Relaxed point defects in Mg3As11Ga9 (R3m)

Each is one defect in a periodic cell, named by the atoms that it adds and removes. Nearby atoms may have rearranged, and its site needn't be the most stable one. Unless it was free, the lattice is the bulk crystal's, which may come from another functional.

One interstitial H atom (As33Ga27HMg9), relaxed in r2SCAN with the lattice free:
70
Lattice="-6.0612 -3.4993 -0.0161 0.0056 -7.0082 -0.0078 0.0757 -2.2952 37.1321" pbc="T T T"
As -2.097 -8.227 0.671
As -4.046 -4.734 1.463
As -0.052 -4.653 1.471
Mg -3.832 -9.229 2.236
Mg -1.962 -6.256 2.421
Mg -0.329 -2.087 2.429
H -0.712 -7.426 3.273
Mg -5.93 -8.26 4.209
Mg -4.049 -4.521 4.218
As -3.712 -9.159 4.923
Mg -1.516 -7.889 4.998
As -5.748 -6.011 5.211
As -2.009 -5.484 5.22
Ga -3.975 -9.314 7.425
Ga -5.977 -5.862 7.599
Ga -1.992 -5.765 7.607
As -1.966 -8.154 8.343
As -5.982 -8.186 8.387
As -4.007 -4.608 8.395
Ga -5.981 -8.165 10.835
Ga -1.964 -8.152 10.817
Ga -3.989 -4.616 10.843
As -6.011 -10.489 11.646
As -3.975 -6.968 11.627
As -1.95 -3.478 11.635
Ga -6.009 -10.488 14.096
Ga -3.981 -6.979 14.086
Ga -1.962 -3.477 14.095
As -3.982 -9.318 14.885
As -6.005 -5.816 14.896
As -1.966 -5.812 14.904
Ga -3.986 -9.32 17.344
Ga -6.01 -5.817 17.351
Ga -1.97 -5.816 17.359
As -6.009 -8.153 18.149
As -1.967 -8.154 18.155
As -3.992 -4.647 18.157
Ga -6.014 -8.154 20.605
Ga -1.972 -8.158 20.612
Ga -3.996 -4.65 20.613
As -3.994 -6.987 21.412
As 0.048 -6.991 21.421
As -1.976 -3.485 21.423
Ga -3.999 -6.99 23.868
Ga 0.043 -6.994 23.877
Ga -1.98 -3.487 23.88
As -3.999 -9.325 24.671
As -1.979 -5.825 24.679
As 0.041 -2.321 24.688
Ga -4.004 -9.327 27.128
Ga -1.984 -5.829 27.136
Ga 0.037 -2.323 27.146
As -1.982 -8.167 27.942
As -4.001 -4.654 27.94
As 0.032 -4.658 27.95
Ga -1.988 -8.179 30.402
Ga -3.998 -4.652 30.399
Ga 0.019 -4.656 30.41
As -4.01 -6.994 31.181
As 0.035 -7.001 31.19
As -1.99 -3.493 31.267
Ga -4.017 -6.998 33.631
Ga 0.027 -7.004 33.639
Ga -1.998 -3.497 33.761
As -4.054 -9.309 34.493
As -1.993 -5.88 34.501
As 0.062 -2.308 34.525
Mg -4.151 -9.241 37.081
Mg -1.982 -5.999 37.088
Mg -5.898 -5.749 37.104
